Relaxed surfaces of Sb2BaSrO6 (R3)

Miller indices refer to the conventional cell with roughly a = 6.0 Å, c = 14.8 Å. A slab's termination, or an adsorbate's site, needn't be the most stable one. Unless it was free, the lattice is the bulk crystal's, which may come from another functional.

A (0001) slab (3 Ba, 18 O, 6 Sb and 3 Sr atoms), relaxed in r2SCAN with the first 10 atoms held:
30
Lattice="5.9773 0 0 -2.9886 5.1765 0 0 0 28.9985" pbc="T T F"
Sb 0 3.451 12.699
O 0.428 1.858 13.82
O -1.593 3.877 13.82
O 1.166 4.618 13.82
Sr 2.989 1.725 14.005
Sb 0 0 15.12
O 1.743 0.674 16.295
O 4.522 1.172 16.295
O 2.701 3.33 16.295
Ba 0 3.451 16.3
Sb 0 0 7.917
O 4.353 0.242 8.971
O 1.022 1.285 8.971
O 3.591 3.649 8.971
Sr 0 3.451 9.423
Sb 2.989 1.725 10.228
O -1.277 2.401 11.452
O 1.548 2.87 11.452
O -0.27 5.082 11.452
Ba 0 0 11.583
Sb 2.989 1.725 17.521
O 3.337 0.034 18.551
O 1.349 2.27 18.551
O 4.28 2.873 18.551
Sr 0 0 19.118
Sb 0 3.451 19.927
O -0.358 1.789 20.768
O 1.618 3.972 20.768
O -1.26 4.592 20.768
Ba 2.989 1.725 21.111

A (0001) slab (6 Ba, 36 O, 12 Sb and 6 Sr atoms), relaxed in r2SCAN with the first 22 atoms held:
60
Lattice="5.9773 0 0 0 10.3529 0 0 0 30.1962" pbc="T T F"
Sb 0 3.451 12.699
Sb 2.989 8.627 12.699
O 0.428 1.858 13.82
O 4.384 3.877 13.82
O 1.166 4.618 13.82
O 3.416 7.035 13.82
O 1.395 9.053 13.82
O 4.154 9.794 13.82
Sr 2.989 1.725 14.005
Sr 0 6.902 14.005
Sb 0 0 15.12
Sb 2.989 5.176 15.12
O 1.743 0.674 16.295
O 4.522 1.172 16.295
O 2.701 3.33 16.295
Ba 0 3.451 16.3
O 4.731 5.85 16.295
O 1.534 6.349 16.295
O 5.689 8.507 16.295
Ba 2.989 8.627 16.3
Sb 2.989 1.725 17.497
Sb 0 6.902 17.497
Sb 5.82 10.188 8.017
O 4.045 0.086 8.789
O 0.587 1.329 8.952
O 3.634 3.348 9.058
Sr 0.041 3.797 9.251
O 1.311 6.026 9.385
O 4.45 6.437 9.411
Sr 2.881 8.252 9.367
O 0.378 8.771 9.395
Sb 3.152 1.768 9.989
Sb 5.973 6.95 10.424
Ba 2.997 5.093 11.313
O 1.384 2.94 11.431
O 2.763 9.992 11.406
Ba 0.077 0.115 11.509
O 4.589 2.389 11.586
O 5.679 5.21 11.602
O 1.632 7.457 11.632
O 4.777 8 11.698
O 1.236 2.292 18.558
O 4.326 2.93 18.557
O 0.248 5.153 18.628
Sr 0.014 10.23 18.631
O 3.302 0.298 18.733
O 4.348 7.489 18.661
O 1.183 7.881 18.705
Sr 3.044 5.177 19.038
Sb 5.948 3.368 19.765
Sb 3.249 8.445 20.159
O 5.714 1.513 20.666
O 1.498 3.995 20.75
O 4.656 4.251 20.854
Ba 2.955 1.948 21.034
O 2.991 6.762 21.015
O 5.218 9.058 20.965
Ba 0.216 6.458 21.127
O 1.682 10.275 22.094
Sb 5.805 0.164 22.192

A (02-21) slab (5 Ba, 30 O, 10 Sb and 5 Sr atoms), relaxed in r2SCAN with the first 19 atoms held:
50
Lattice="5.9773 0 0 -2.9886 9.7513 0 0 0 28.3682" pbc="T T F"
Ba 0 3.605 11.866
O 2.701 3.579 11.984
O 1.743 8.442 12.051
Sb 0 7.167 12.506
O 4.154 5.788 12.826
O 0.428 0.882 12.995
Sr 2.989 1.041 13.158
O 1.395 5.657 13.555
Sb 2.989 4.479 13.776
O 4.522 3.197 14.108
Ba 2.989 8.023 14.413
O -0.288 7.997 14.531
O 1.743 3.109 14.598
Sb 0 1.834 15.054
O 4.154 0.455 15.373
O 3.416 5.3 15.542
Sr 0 5.459 15.705
O 1.395 0.323 16.102
Sb 0 8.896 16.323
O 3.431 1.672 8.48
O -1.677 6.767 8.545
Sr -0.098 1.892 8.61
Sb -0.373 5.373 8.554
Ba -0.1 8.889 9.282
O 1.519 3.71 9.406
O 2.744 9.302 9.46
O 4.465 4.06 9.726
O 0.538 6.274 10.031
Sb 2.982 2.675 10.066
Sr 2.939 6.261 10.517
O 1.548 1.298 10.574
O 4.457 1.523 11.056
Sb 0.044 0.027 11.295
O -1.443 8.472 11.597
O 1.592 7.459 16.469
O -1.318 7.441 16.946
O -0.178 2.791 17.029
Ba 2.949 2.696 17.059
Sb 2.996 6.26 17.517
O 1.518 5.011 17.714
O 0.448 9.502 18.041
O 4.375 5.003 18.135
Sr 5.93 0.065 18.348
Sb -0.115 3.529 18.923
O 2.806 7.399 19.052
O 1.43 2.002 19.187
O 4.454 2.054 19.347
Ba 0.021 7.388 19.502
Sb 2.846 1.722 20.609
O -0.25 9.595 20.694

A (01-15) slab (10 Ba, 60 O, 20 Sb and 10 Sr atoms), relaxed in r2SCAN with the first 36 atoms held:
100
Lattice="10.3147 0 0 -3.4638 11.4417 0 0 0 28.3613" pbc="T T F"
O 0.652 3.621 11.864
O -1.08 9.341 11.864
O 5.564 3.349 11.951
O 3.832 9.07 11.951
Sb 6.852 5.197 12.456
Sb 5.12 10.918 12.456
O 4.461 0.904 12.932
O 9.689 1.331 12.913
O 2.729 6.624 12.932
O 7.957 7.052 12.913
O 8.467 3.865 13.155
Sr 3.446 4.166 13.159
O 6.735 9.586 13.155
Sr 1.714 9.887 13.159
Sb -0.048 3.108 13.695
Sb -1.78 8.829 13.695
O 1.787 2.446 14.107
O 0.055 8.167 14.107
Ba 6.823 2.066 14.326
Ba 5.091 7.786 14.326
O 5.771 5.17 14.38
O 4.039 10.891 14.38
O 0.368 4.899 14.467
O -1.364 10.62 14.467
Sb 3.388 1.026 14.972
Sb 1.656 6.746 14.972
O -0.735 2.453 15.449
O 4.493 2.88 15.429
O -2.467 8.174 15.449
O 2.762 8.601 15.429
O 3.271 5.415 15.671
Sr 8.565 5.716 15.675
O 1.539 11.135 15.671
Sr 6.833 11.436 15.675
Sb 5.071 4.658 16.211
Sb 3.339 10.379 16.211
O 2.8 3.536 8.431
O 1.068 9.257 8.431
Sb 10.153 0.324 8.608
Sr 3.267 1.122 8.561
O 8.437 1.153 8.604
Sb 8.422 6.045 8.608
Sr 1.535 6.843 8.561
O 6.705 6.874 8.604
Ba 5.085 4.805 9.321
Ba 3.353 10.526 9.321
O 5.422 1.903 9.368
O 0.345 4.806 9.417
O 3.69 7.624 9.368
O -1.387 10.527 9.417
O 0.762 1.834 9.663
O -0.97 7.555 9.663
Sb 1.736 3.64 10.035
Sb 0.004 9.361 10.035
O 7.883 4.976 10.19
O 6.151 10.697 10.19
Sr 8.659 2.652 10.558
O 2.757 5.316 10.642
Sr 6.927 8.373 10.558
O 1.025 11.036 10.642
O 3.129 2.429 10.964
O 1.397 8.15 10.964
Sb 5.108 1.563 11.226
Sb 3.376 7.284 11.226
O 6.945 0.863 11.572
O 5.213 6.584 11.572
Ba 1.675 0.446 11.89
Ba -0.057 6.167 11.89
O 6.977 3.792 16.432
O 5.246 9.513 16.432
O 2.263 0.829 16.768
O 7.439 0.787 16.826
Ba 1.569 3.553 16.817
O 0.531 6.549 16.768
O 5.707 6.508 16.826
Ba -0.162 9.274 16.817
Sb 8.54 2.665 17.384
Sb 6.808 8.385 17.384
O -0.879 4.347 17.579
O -2.611 10.068 17.579
O -0.343 1.467 17.906
O -2.075 7.188 17.906
O 4.64 4.138 18.069
O 2.908 9.859 18.069
Sr 5.357 1.659 18.248
Sr 3.625 7.38 18.248
Sb 1.99 0.619 18.757
O 2.061 5.327 18.799
Sb 0.258 6.34 18.757
O 0.329 11.048 18.799
O 2.882 2.335 18.916
O 1.15 8.056 18.916
O 7.488 2.708 18.965
O 5.756 8.428 18.965
Ba 6.93 5.371 19.264
Ba 5.198 11.092 19.264
Sb 3.449 4.389 19.888
Sb 1.717 10.11 19.888
O 6.266 0.24 20.064
O 4.534 5.961 20.064
